Relaxed structures from a DFT study of F on N's site next to a vacancy of Ga in GaN (P63mc)

They can include metastable forms and reference structures, such as a clean host or a free molecule. Learned potentials proposed many of the starting structures, and made any amorphous part.

A periodic cell (FGa77N77, net moment 1 μB), relaxed in HSE06:
155
Lattice="11.1438 -2.7574 5.1846 -1.592 -8.2721 10.3692 6.3679 -5.5148 -10.3692" pbc="T T T"
N 7.959 -6.429 -8.406
Ga 6.368 -7.352 -7.781
N 6.368 -7.355 -5.824
N 9.554 -7.355 -5.817
N 12.733 -7.34 -5.818
N 4.774 -4.59 -5.827
Ga 6.368 -9.193 -5.184
Ga 7.963 -6.45 -5.213
Ga 4.774 -6.433 -5.199
Ga 11.154 -6.436 -5.195
N 6.367 -9.19 -3.226
N 9.547 -9.191 -3.222
N 12.734 -9.194 -3.247
N 15.921 -9.189 -3.225
N 4.778 -6.433 -3.245
N 7.96 -6.44 -3.227
N 11.14 -6.43 -3.228
N 3.179 -3.668 -3.248
N 6.364 -3.665 -3.234
Ga 7.956 -4.587 -2.822
Ga 4.769 -10.11 -2.596
Ga 7.96 -10.115 -2.59
Ga 11.151 -10.118 -2.604
Ga 14.321 -10.11 -2.602
Ga 6.355 -7.355 -2.607
Ga 9.563 -7.361 -2.6
Ga 12.737 -7.363 -2.609
Ga 15.916 -7.351 -2.6
Ga 4.777 -4.584 -2.636
N 4.558 -4.714 -0.724
F 8.176 -4.732 -0.732
N 6.361 -12.859 -0.636
N 4.772 -10.109 -0.639
N 7.956 -10.099 -0.634
N 11.154 -10.114 -0.644
N 14.332 -10.102 -0.644
N 3.185 -7.357 -0.637
N 9.564 -7.36 -0.64
N 12.732 -7.353 -0.647
N 6.37 -7.341 -0.646
N 11.151 -4.598 -0.64
N 3.175 -1.823 -0.639
Ga 4.77 -11.951 0.001
Ga 11.146 -11.967 -0.011
Ga 7.958 -11.948 0.005
Ga 14.324 -11.942 0.001
Ga 6.358 -9.211 0.002
Ga 9.571 -9.222 -0.001
Ga 12.74 -9.193 -0.004
Ga 4.777 -6.46 0.041
Ga 11.156 -6.438 0.009
Ga 14.321 -6.43 -0.013
Ga 3.16 -3.629 0.032
Ga 1.597 -0.908 0.006
Ga 7.967 -6.621 0.071
N 9.547 -14.701 1.956
N 4.776 -11.944 1.957
N 7.956 -11.942 1.962
N 11.145 -11.945 1.95
N 14.329 -11.943 1.957
N 3.181 -9.189 1.95
N 6.369 -9.182 1.951
N 9.557 -9.188 1.952
N 12.74 -9.186 1.954
N 1.59 -6.432 1.955
N 4.771 -6.443 1.967
N 7.969 -6.438 1.954
N 11.148 -6.433 1.957
N 3.175 -3.674 1.967
N 9.552 -3.684 1.953
N 6.36 -3.698 2.065
Ga 6.362 -1.893 2.543
Ga 6.369 -12.864 2.592
Ga 9.558 -12.877 2.58
Ga 12.732 -12.876 2.583
Ga 4.773 -10.103 2.586
Ga 7.963 -10.106 2.587
Ga 11.15 -10.114 2.59
Ga 14.329 -10.108 2.591
Ga 3.179 -7.351 2.598
Ga 9.567 -7.355 2.609
Ga 12.745 -7.35 2.597
Ga 6.357 -7.347 2.611
Ga 1.594 -4.593 2.598
Ga 4.806 -4.574 2.583
Ga 7.909 -4.57 2.58
Ga 11.15 -4.6 2.61
Ga 3.197 -1.834 2.591
N 14.326 -15.626 4.55
N 9.556 -12.864 4.544
N 12.736 -12.866 4.543
N 1.593 -10.11 4.534
N 4.777 -10.101 4.537
N 7.965 -10.102 4.541
N 11.149 -10.107 4.546
N 3.179 -7.354 4.546
N 12.729 -7.346 4.55
N 6.368 -12.864 4.564
N 9.553 -7.354 4.552
N 6.369 -7.349 4.55
N 1.586 -4.596 4.552
N 4.755 -4.61 4.568
N 7.98 -4.608 4.558
N 11.147 -4.59 4.554
Ga 6.365 -3.678 5.139
Ga 12.723 -14.709 5.176
Ga 14.319 -11.953 5.183
Ga 4.762 -11.93 5.159
Ga 7.979 -11.936 5.153
Ga 11.148 -11.947 5.177
Ga 3.183 -9.187 5.185
Ga 6.369 -9.185 5.185
Ga 9.558 -9.189 5.186
Ga 12.739 -9.184 5.186
Ga 1.594 -6.433 5.19
Ga 4.769 -6.434 5.195
Ga 7.96 -6.43 5.195
Ga 11.14 -6.429 5.191
Ga 3.186 -3.685 5.187
Ga 9.548 -3.679 5.189
N 12.735 -14.705 7.136
N 7.969 -11.942 7.137
N 11.142 -11.946 7.136
N 3.172 -9.192 7.12
N 6.375 -9.192 7.12
N 9.554 -9.191 7.14
N 1.588 -6.434 7.142
N 4.773 -6.446 7.148
N 7.958 -6.438 7.145
N 11.141 -6.434 7.143
Ga 9.563 -12.872 7.769
Ga 12.736 -12.869 7.767
Ga 1.597 -10.104 7.781
Ga 4.772 -10.082 7.832
Ga 7.953 -10.092 7.768
Ga 11.145 -10.107 7.777
Ga -0.002 -7.351 7.78
Ga 3.182 -7.364 7.793
Ga 6.365 -7.363 7.792
Ga 9.549 -7.349 7.777
N 7.956 -10.109 9.722
N 11.14 -10.109 9.733
N 4.77 -10 9.684
N 3.163 -7.332 9.739
N 6.389 -7.341 9.739
N 9.553 -7.347 9.732
Ga 11.171 -11.944 10.373
Ga 8.114 -11.849 10.436
Ga 3.224 -9.217 10.361
Ga 6.31 -9.218 10.367
Ga 9.555 -9.171 10.371
N 11.138 -11.948 12.323
N 6.368 -9.19 12.326
N 9.546 -9.193 12.323
Ga 7.941 -10.098 12.969

A periodic cell (FGa77N77, charge +1, net moment 2 μB), relaxed in HSE06:
155
Lattice="11.1438 -2.7574 5.1846 -1.592 -8.2721 10.3692 6.3679 -5.5148 -10.3692" pbc="T T T"
N 7.963 -6.434 -8.407
Ga 6.361 -7.354 -7.79
N 6.365 -7.354 -5.828
N 9.556 -7.358 -5.827
N 12.739 -7.357 -5.82
N 4.767 -4.598 -5.827
Ga 6.372 -9.19 -5.186
Ga 7.96 -6.455 -5.219
Ga 4.772 -6.437 -5.192
Ga 11.149 -6.441 -5.195
N 6.369 -9.191 -3.229
N 9.552 -9.192 -3.228
N 12.736 -9.193 -3.23
N 15.917 -9.193 -3.242
N 4.776 -6.434 -3.231
N 7.959 -6.447 -3.233
N 11.141 -6.439 -3.243
N 3.182 -3.676 -3.231
N 6.356 -3.672 -3.233
Ga 7.95 -4.601 -2.827
Ga 4.773 -10.114 -2.589
Ga 7.959 -10.113 -2.592
Ga 11.149 -10.113 -2.596
Ga 14.332 -10.112 -2.599
Ga 6.355 -7.363 -2.601
Ga 9.564 -7.36 -2.608
Ga 12.737 -7.356 -2.594
Ga 15.913 -7.359 -2.605
Ga 4.759 -4.602 -2.602
F 7.754 -4.714 -0.735
N 11.354 -4.711 -0.714
N 6.371 -12.866 -0.626
N 4.771 -10.112 -0.635
N 7.959 -10.108 -0.635
N 11.146 -10.109 -0.641
N 14.33 -10.116 -0.641
N 3.185 -7.353 -0.639
N 6.358 -7.358 -0.643
N 12.734 -7.363 -0.638
N 9.549 -7.345 -0.648
N 4.765 -4.602 -0.644
N 3.189 -1.841 -0.632
Ga 4.768 -11.955 0.002
Ga 14.331 -11.953 0
Ga 7.956 -11.95 0.006
Ga 11.143 -11.944 0.003
Ga 6.353 -9.218 0.004
Ga 9.56 -9.214 0.002
Ga 12.744 -9.2 0
Ga 11.143 -6.467 0.038
Ga 4.762 -6.442 0.011
Ga 14.321 -6.432 -0.003
Ga 3.152 -3.677 0.004
Ga 1.586 -0.921 0.002
Ga 7.955 -6.622 0.067
Ga 6.2 -3.586 0.068
N 7.955 -6.431 1.949
N 9.558 -14.71 1.954
N 4.776 -11.949 1.963
N 7.961 -11.948 1.962
N 11.145 -11.947 1.955
N 14.329 -11.95 1.953
N 3.182 -9.19 1.955
N 6.367 -9.187 1.955
N 9.551 -9.185 1.951
N 12.738 -9.192 1.952
N 1.593 -6.434 1.955
N 4.774 -6.435 1.956
N 11.144 -6.438 1.965
N 3.187 -3.681 1.954
N 6.367 -3.683 1.95
N 9.562 -3.671 2.003
Ga 6.367 -12.869 2.59
Ga 9.557 -12.867 2.589
Ga 12.74 -12.867 2.596
Ga 4.771 -10.109 2.587
Ga 7.961 -10.107 2.589
Ga 11.147 -10.108 2.589
Ga 14.324 -10.115 2.59
Ga 3.179 -7.355 2.596
Ga 6.357 -7.351 2.606
Ga 12.734 -7.354 2.594
Ga 9.562 -7.349 2.608
Ga 1.589 -4.597 2.594
Ga 4.77 -4.606 2.608
Ga 8.013 -4.565 2.563
Ga 11.113 -4.569 2.568
Ga 3.186 -1.842 2.587
Ga 6.378 -1.831 2.608
N 9.557 -12.87 4.547
N 12.736 -12.866 4.546
N 1.602 -10.107 4.549
N 4.776 -10.106 4.543
N 7.963 -10.106 4.546
N 11.146 -10.108 4.54
N 3.189 -7.351 4.549
N 6.369 -7.352 4.548
N 12.73 -7.36 4.546
N 9.549 -7.35 4.548
N 1.596 -4.593 4.548
N 7.95 -4.603 4.539
N 14.327 -15.614 4.552
N 6.367 -12.867 4.566
N 4.778 -4.597 4.551
N 11.157 -4.601 4.552
Ga 7.975 -11.941 5.15
Ga 12.743 -14.706 5.184
Ga 14.323 -11.951 5.186
Ga 4.754 -11.94 5.151
Ga 11.153 -11.944 5.175
Ga 3.188 -9.185 5.186
Ga 6.367 -9.187 5.174
Ga 9.561 -9.185 5.177
Ga 12.734 -9.194 5.186
Ga 1.603 -6.427 5.189
Ga 4.779 -6.434 5.189
Ga 7.959 -6.427 5.187
Ga 11.142 -6.427 5.184
Ga 3.187 -3.681 5.185
Ga 6.376 -3.683 5.185
Ga 9.553 -3.677 5.154
N 12.73 -14.703 7.141
N 11.145 -11.943 7.127
N 3.185 -9.192 7.143
N 6.364 -9.193 7.126
N 9.558 -9.194 7.127
N 1.594 -6.433 7.143
N 4.777 -6.436 7.141
N 7.96 -6.44 7.142
N 11.144 -6.439 7.14
N 7.961 -11.949 7.15
Ga 9.562 -12.871 7.735
Ga 7.963 -10.102 7.736
Ga 12.734 -12.867 7.777
Ga 1.59 -10.11 7.782
Ga 4.777 -10.097 7.763
Ga 11.146 -10.109 7.776
Ga 0.002 -7.352 7.792
Ga 6.37 -7.352 7.778
Ga 9.554 -7.355 7.777
Ga 3.184 -7.349 7.776
N 4.782 -10.116 9.723
N 11.156 -10.104 9.731
N 7.966 -9.873 9.655
N 6.361 -7.35 9.732
N 3.185 -7.349 9.732
N 9.56 -7.349 9.732
Ga 11.179 -11.914 10.406
Ga 3.167 -9.172 10.373
Ga 6.341 -9.177 10.409
Ga 9.6 -9.18 10.405
N 11.155 -11.944 12.337
N 6.366 -9.189 12.335
N 9.562 -9.187 12.336
Ga 7.968 -10.151 12.938

A periodic cell (FGa77N77, charge +2, net moment 1 μB), relaxed in HSE06:
155
Lattice="11.1438 -2.7574 5.1846 -1.592 -8.2721 10.3692 6.3679 -5.5148 -10.3692" pbc="T T T"
N 7.961 -6.433 -8.409
Ga 6.363 -7.354 -7.785
N 6.364 -7.353 -5.828
N 9.555 -7.358 -5.829
N 12.738 -7.358 -5.824
N 4.768 -4.598 -5.827
Ga 6.375 -9.187 -5.19
Ga 7.96 -6.454 -5.219
Ga 4.772 -6.437 -5.193
Ga 11.145 -6.44 -5.198
N 6.37 -9.19 -3.234
N 9.551 -9.193 -3.233
N 12.736 -9.193 -3.232
N 15.917 -9.193 -3.238
N 4.774 -6.435 -3.235
N 7.959 -6.445 -3.232
N 11.142 -6.441 -3.246
N 3.181 -3.675 -3.234
N 6.356 -3.671 -3.231
Ga 7.952 -4.6 -2.834
Ga 4.777 -10.1 -2.593
Ga 7.961 -10.112 -2.596
Ga 11.146 -10.113 -2.6
Ga 14.329 -10.113 -2.597
Ga 6.354 -7.361 -2.607
Ga 9.563 -7.362 -2.613
Ga 12.738 -7.357 -2.599
Ga 15.914 -7.356 -2.6
Ga 4.759 -4.604 -2.608
N 9.548 -7.346 -0.65
F 7.781 -4.697 -0.702
N 11.358 -4.714 -0.718
N 6.369 -12.867 -0.63
N 4.769 -10.116 -0.641
N 7.957 -10.108 -0.64
N 11.145 -10.108 -0.645
N 14.33 -10.115 -0.644
N 3.182 -7.355 -0.644
N 6.353 -7.36 -0.648
N 12.737 -7.363 -0.643
N 4.76 -4.604 -0.649
N 3.185 -1.84 -0.638
Ga 4.777 -11.95 0.008
Ga 7.958 -11.948 0.003
Ga 11.139 -11.941 -0.002
Ga 14.33 -11.95 -0.004
Ga 6.352 -9.22 -0.001
Ga 9.558 -9.218 -0.003
Ga 12.743 -9.203 -0.004
Ga 11.146 -6.483 0.025
Ga 4.758 -6.444 0.005
Ga 14.324 -6.433 -0.006
Ga 3.148 -3.677 -0.001
Ga 1.594 -0.914 0.009
Ga 7.948 -6.631 0.054
Ga 6.189 -3.586 0.055
N 9.556 -14.71 1.95
N 14.328 -11.951 1.949
N 11.14 -11.946 1.949
N 3.182 -9.19 1.949
N 6.367 -9.191 1.949
N 9.549 -9.184 1.947
N 12.736 -9.195 1.947
N 1.592 -6.433 1.95
N 7.955 -6.434 1.941
N 3.183 -3.678 1.948
N 6.364 -3.68 1.942
N 4.775 -11.95 1.961
N 7.959 -11.949 1.959
N 4.774 -6.434 1.951
N 11.143 -6.441 1.957
N 9.557 -3.673 2.202
Ga 6.367 -12.868 2.592
Ga 9.554 -12.866 2.587
Ga 12.733 -12.853 2.592
Ga 4.769 -10.11 2.585
Ga 7.959 -10.109 2.586
Ga 11.144 -10.109 2.586
Ga 14.324 -10.115 2.587
Ga 3.177 -7.356 2.59
Ga 6.346 -7.364 2.601
Ga 9.56 -7.358 2.607
Ga 12.742 -7.366 2.59
Ga 1.588 -4.597 2.591
Ga 4.753 -4.608 2.604
Ga 7.921 -4.617 2.602
Ga 11.2 -4.621 2.605
Ga 3.183 -1.841 2.586
Ga 6.368 -1.827 2.608
N 9.557 -12.87 4.544
N 12.736 -12.869 4.541
N 1.603 -10.109 4.543
N 4.776 -10.107 4.54
N 7.963 -10.105 4.544
N 11.145 -10.108 4.536
N 3.188 -7.35 4.543
N 6.369 -7.351 4.541
N 12.727 -7.359 4.54
N 9.548 -7.349 4.544
N 1.595 -4.593 4.543
N 4.778 -4.595 4.545
N 7.952 -4.601 4.544
N 14.326 -15.619 4.554
N 6.368 -12.867 4.567
N 11.152 -4.599 4.553
Ga 7.975 -11.94 5.146
Ga 12.732 -14.701 5.189
Ga 14.323 -11.95 5.182
Ga 4.755 -11.94 5.15
Ga 11.152 -11.943 5.171
Ga 3.191 -9.184 5.18
Ga 6.366 -9.188 5.17
Ga 9.561 -9.188 5.173
Ga 12.733 -9.196 5.182
Ga 1.607 -6.425 5.184
Ga 4.777 -6.434 5.185
Ga 7.957 -6.439 5.192
Ga 11.14 -6.438 5.189
Ga 3.185 -3.68 5.181
Ga 6.364 -3.677 5.191
Ga 9.551 -3.677 5.18
N 12.731 -14.704 7.139
N 11.148 -11.942 7.123
N 3.186 -9.19 7.137
N 6.363 -9.19 7.123
N 9.559 -9.191 7.124
N 1.592 -6.433 7.137
N 4.776 -6.434 7.135
N 7.96 -6.438 7.139
N 11.144 -6.435 7.137
N 7.963 -11.947 7.153
Ga 9.566 -12.873 7.722
Ga 7.963 -10.096 7.723
Ga 12.737 -12.866 7.771
Ga 1.603 -10.112 7.778
Ga 4.777 -10.096 7.758
Ga 11.148 -10.108 7.768
Ga 9.554 -7.353 7.772
Ga 0.009 -7.348 7.793
Ga 3.184 -7.347 7.772
Ga 6.366 -7.349 7.771
N 4.779 -10.114 9.72
N 11.156 -10.104 9.727
N 7.964 -9.866 9.652
N 3.183 -7.348 9.727
N 6.361 -7.346 9.727
N 9.558 -7.346 9.727
Ga 11.194 -11.911 10.393
Ga 3.163 -9.169 10.369
Ga 6.328 -9.164 10.396
Ga 9.61 -9.169 10.393
N 11.155 -11.942 12.329
N 6.361 -9.187 12.327
N 9.563 -9.187 12.328
Ga 7.965 -10.048 12.975

A periodic cell (FGa77N77, net moment 1 μB), relaxed in HSE06:
155
Lattice="11.1438 -2.7574 5.1846 -1.592 -8.2721 10.3692 6.3679 -5.5148 -10.3692" pbc="T T T"
N 7.963 -6.433 -8.411
Ga 6.36 -7.354 -7.795
N 6.366 -7.357 -5.83
N 9.557 -7.359 -5.831
N 12.738 -7.356 -5.821
N 4.771 -4.601 -5.828
Ga 6.373 -9.194 -5.188
Ga 7.961 -6.455 -5.22
Ga 4.772 -6.438 -5.195
Ga 11.149 -6.437 -5.187
N 11.139 -6.442 -3.251
N 6.37 -9.19 -3.23
N 9.551 -9.194 -3.23
N 12.734 -9.192 -3.225
N 15.917 -9.193 -3.246
N 4.778 -6.436 -3.233
N 7.96 -6.445 -3.236
N 3.185 -3.677 -3.235
N 6.361 -3.675 -3.233
Ga 7.968 -4.596 -2.828
Ga 4.774 -10.117 -2.592
Ga 7.961 -10.115 -2.594
Ga 11.149 -10.112 -2.595
Ga 14.331 -10.111 -2.6
Ga 6.359 -7.36 -2.601
Ga 9.571 -7.356 -2.605
Ga 15.91 -7.358 -2.606
Ga 12.729 -7.349 -2.58
Ga 4.759 -4.6 -2.607
N 9.556 -7.348 -0.651
F 7.733 -4.712 -0.736
N 11.244 -4.646 -0.688
N 6.37 -12.865 -0.632
N 4.774 -10.109 -0.636
N 7.963 -10.107 -0.636
N 11.147 -10.113 -0.641
N 14.333 -10.124 -0.641
N 3.187 -7.354 -0.64
N 6.363 -7.354 -0.642
N 12.738 -7.379 -0.633
N 4.763 -4.602 -0.645
N 3.188 -1.842 -0.639
Ga 4.771 -11.953 0.004
Ga 14.334 -11.958 -0.002
Ga 7.956 -11.949 0
Ga 11.144 -11.944 0.001
Ga 6.358 -9.214 0.001
Ga 9.568 -9.201 -0.003
Ga 12.745 -9.194 -0.003
Ga 4.765 -6.442 0.009
Ga 11.152 -6.37 -0.006
Ga 14.312 -6.426 -0.015
Ga 3.149 -3.677 -0.003
Ga 1.583 -0.923 -0.006
Ga 7.971 -6.613 0.062
Ga 6.201 -3.59 0.068
N 9.556 -14.711 1.948
N 9.552 -9.184 1.948
N 7.953 -6.429 1.948
N 3.184 -3.681 1.95
N 14.33 -11.951 1.953
N 4.779 -11.947 1.964
N 7.962 -11.948 1.956
N 11.145 -11.946 1.951
N 3.183 -9.191 1.954
N 6.369 -9.187 1.953
N 12.74 -9.194 1.952
N 1.595 -6.434 1.951
N 4.775 -6.435 1.955
N 11.145 -6.433 1.952
N 6.359 -3.682 1.952
N 9.537 -3.659 2.064
Ga 11.1 -4.562 2.543
Ga 6.368 -12.869 2.59
Ga 9.558 -12.868 2.585
Ga 12.739 -12.865 2.597
Ga 4.771 -10.109 2.589
Ga 7.964 -10.106 2.585
Ga 11.148 -10.106 2.586
Ga 14.324 -10.114 2.589
Ga 3.179 -7.358 2.595
Ga 6.361 -7.351 2.603
Ga 9.571 -7.34 2.595
Ga 12.726 -7.347 2.579
Ga 1.588 -4.599 2.593
Ga 4.766 -4.605 2.608
Ga 8.006 -4.563 2.579
Ga 3.185 -1.842 2.585
Ga 6.376 -1.831 2.609
N 9.559 -12.871 4.535
N 12.736 -12.864 4.544
N 4.784 -10.107 4.544
N 7.968 -10.107 4.54
N 11.147 -10.109 4.535
N 3.194 -7.35 4.548
N 6.37 -7.354 4.547
N 12.729 -7.361 4.539
N 9.549 -7.349 4.543
N 1.597 -4.597 4.548
N 14.326 -15.601 4.568
N 6.371 -12.869 4.561
N 1.62 -10.103 4.552
N 4.776 -4.596 4.551
N 7.938 -4.608 4.557
N 11.157 -4.602 4.551
Ga 4.757 -11.942 5.149
Ga 9.552 -3.676 5.14
Ga 12.739 -14.702 5.193
Ga 14.323 -11.952 5.187
Ga 7.983 -11.944 5.156
Ga 11.148 -11.945 5.183
Ga 3.185 -9.19 5.184
Ga 6.372 -9.191 5.173
Ga 9.563 -9.184 5.173
Ga 12.734 -9.194 5.182
Ga 1.597 -6.441 5.185
Ga 4.779 -6.435 5.188
Ga 7.96 -6.43 5.19
Ga 11.142 -6.424 5.177
Ga 3.185 -3.681 5.185
Ga 6.372 -3.679 5.194
N 12.727 -14.701 7.146
N 7.971 -11.951 7.133
N 11.149 -11.94 7.118
N 3.189 -9.193 7.144
N 6.368 -9.195 7.125
N 9.561 -9.194 7.121
N 1.594 -6.434 7.142
N 4.78 -6.437 7.141
N 7.962 -6.444 7.145
N 11.144 -6.44 7.138
Ga 7.971 -10.118 7.732
Ga 9.578 -12.879 7.83
Ga 12.725 -12.863 7.79
Ga 1.58 -10.107 7.766
Ga 4.779 -10.1 7.76
Ga 11.147 -10.118 7.777
Ga -0.001 -7.365 7.779
Ga 3.184 -7.352 7.773
Ga 6.372 -7.357 7.778
Ga 9.556 -7.361 7.778
N 7.963 -9.863 9.645
N 4.782 -10.118 9.722
N 11.161 -10.111 9.727
N 3.186 -7.35 9.73
N 6.361 -7.354 9.733
N 9.563 -7.356 9.734
Ga 11.101 -11.97 10.36
Ga 3.165 -9.176 10.367
Ga 6.341 -9.181 10.41
Ga 9.605 -9.197 10.4
N 11.15 -11.946 12.324
N 6.361 -9.184 12.336
N 9.559 -9.188 12.334
Ga 7.963 -10.148 12.951

A periodic cell (FGa77N77, charge -1), relaxed in HSE06:
155
Lattice="11.1438 -2.7574 5.1846 -1.592 -8.2721 10.3692 6.3679 -5.5148 -10.3692" pbc="T T T"
N 7.96 -6.433 -8.408
Ga 6.369 -7.356 -7.783
N 6.368 -7.356 -5.827
N 9.553 -7.358 -5.821
N 12.731 -7.335 -5.81
N 4.772 -4.591 -5.834
Ga 6.371 -9.193 -5.187
Ga 7.963 -6.452 -5.213
Ga 4.776 -6.428 -5.191
Ga 11.149 -6.437 -5.194
N 12.733 -9.196 -3.255
N 4.78 -6.44 -3.255
N 3.177 -3.669 -3.255
N 6.368 -9.194 -3.23
N 9.546 -9.192 -3.225
N 15.922 -9.191 -3.225
N 7.958 -6.44 -3.229
N 11.136 -6.432 -3.227
N 6.353 -3.668 -3.24
Ga 7.938 -4.584 -2.818
Ga 4.769 -10.11 -2.596
Ga 7.959 -10.117 -2.59
Ga 11.151 -10.12 -2.608
Ga 14.32 -10.111 -2.606
Ga 6.347 -7.354 -2.604
Ga 9.557 -7.361 -2.599
Ga 12.735 -7.367 -2.611
Ga 15.916 -7.354 -2.599
Ga 4.762 -4.598 -2.536
N 12.73 -7.354 -0.651
N 4.648 -4.68 -0.694
F 8.194 -4.731 -0.731
N 6.362 -12.868 -0.636
N 4.77 -10.12 -0.641
N 7.952 -10.102 -0.634
N 11.152 -10.113 -0.646
N 14.333 -10.097 -0.649
N 3.173 -7.388 -0.635
N 6.361 -7.353 -0.649
N 9.557 -7.359 -0.639
N 11.151 -4.599 -0.64
N 3.179 -1.836 -0.64
Ga 4.772 -11.958 -0.001
Ga 7.956 -11.951 0.003
Ga 11.145 -11.969 -0.013
Ga 14.33 -11.932 0.003
Ga 6.349 -9.205 -0.002
Ga 9.566 -9.222 -0.003
Ga 12.741 -9.193 -0.002
Ga 4.758 -6.383 -0.004
Ga 11.154 -6.442 0.01
Ga 14.323 -6.436 -0.003
Ga 3.238 -3.692 -0.012
Ga 1.608 -0.927 0.002
Ga 7.948 -6.618 0.064
N 6.368 -9.186 1.95
N 9.548 -14.702 1.956
N 4.776 -11.949 1.955
N 7.955 -11.945 1.962
N 11.144 -11.947 1.95
N 14.331 -11.942 1.956
N 3.179 -9.197 1.952
N 9.556 -9.19 1.95
N 12.74 -9.188 1.952
N 1.589 -6.436 1.951
N 4.769 -6.445 1.955
N 7.967 -6.439 1.951
N 11.146 -6.436 1.956
N 3.176 -3.678 1.956
N 9.557 -3.684 1.953
N 6.376 -3.686 2.12
Ga 6.366 -1.884 2.55
Ga 6.368 -12.87 2.591
Ga 9.556 -12.88 2.578
Ga 12.735 -12.872 2.586
Ga 4.772 -10.107 2.585
Ga 7.96 -10.107 2.586
Ga 11.153 -10.114 2.59
Ga 14.337 -10.102 2.604
Ga 9.564 -7.356 2.607
Ga 12.754 -7.35 2.61
Ga 3.185 -7.35 2.585
Ga 6.346 -7.344 2.599
Ga 1.601 -4.593 2.584
Ga 4.81 -4.576 2.553
Ga 7.917 -4.574 2.587
Ga 11.154 -4.605 2.61
Ga 3.198 -1.849 2.579
N 9.551 -12.865 4.544
N 12.73 -12.876 4.545
N 1.593 -10.114 4.532
N 4.776 -10.105 4.534
N 7.962 -10.105 4.539
N 11.144 -10.112 4.545
N 3.177 -7.359 4.541
N 6.365 -7.352 4.545
N 1.586 -4.598 4.546
N 14.325 -15.631 4.55
N 6.364 -12.866 4.561
N 9.544 -7.357 4.55
N 12.706 -7.346 4.552
N 4.752 -4.615 4.562
N 7.987 -4.615 4.566
N 11.146 -4.593 4.553
Ga 6.363 -3.682 5.121
Ga 12.722 -14.712 5.178
Ga 14.316 -11.956 5.182
Ga 4.754 -11.933 5.171
Ga 7.973 -11.939 5.155
Ga 11.148 -11.949 5.175
Ga 3.182 -9.19 5.184
Ga 6.366 -9.187 5.182
Ga 9.558 -9.191 5.183
Ga 12.749 -9.183 5.173
Ga 1.596 -6.434 5.185
Ga 4.767 -6.435 5.188
Ga 7.956 -6.436 5.194
Ga 11.142 -6.436 5.188
Ga 3.187 -3.688 5.179
Ga 9.552 -3.684 5.191
N 12.734 -14.708 7.137
N 7.963 -11.946 7.139
N 11.139 -11.95 7.135
N 3.172 -9.194 7.117
N 6.376 -9.193 7.117
N 9.553 -9.194 7.139
N 1.59 -6.437 7.139
N 4.772 -6.448 7.145
N 7.956 -6.441 7.145
N 11.138 -6.436 7.143
Ga 9.559 -12.873 7.77
Ga 12.736 -12.872 7.768
Ga 1.601 -10.117 7.783
Ga 4.771 -10.098 7.835
Ga 7.95 -10.094 7.767
Ga 11.148 -10.108 7.773
Ga 0.001 -7.355 7.78
Ga 3.183 -7.371 7.794
Ga 6.363 -7.366 7.793
Ga 9.549 -7.35 7.776
N 7.961 -10.107 9.722
N 11.141 -10.111 9.731
N 4.788 -9.956 9.677
N 3.161 -7.332 9.74
N 6.397 -7.326 9.738
N 9.554 -7.347 9.732
Ga 11.173 -11.947 10.373
Ga 8.113 -11.85 10.435
Ga 3.224 -9.232 10.357
Ga 6.319 -9.202 10.369
Ga 9.559 -9.172 10.37
N 11.14 -11.95 12.322
N 6.374 -9.184 12.328
N 9.549 -9.195 12.323
Ga 7.943 -10.099 12.97
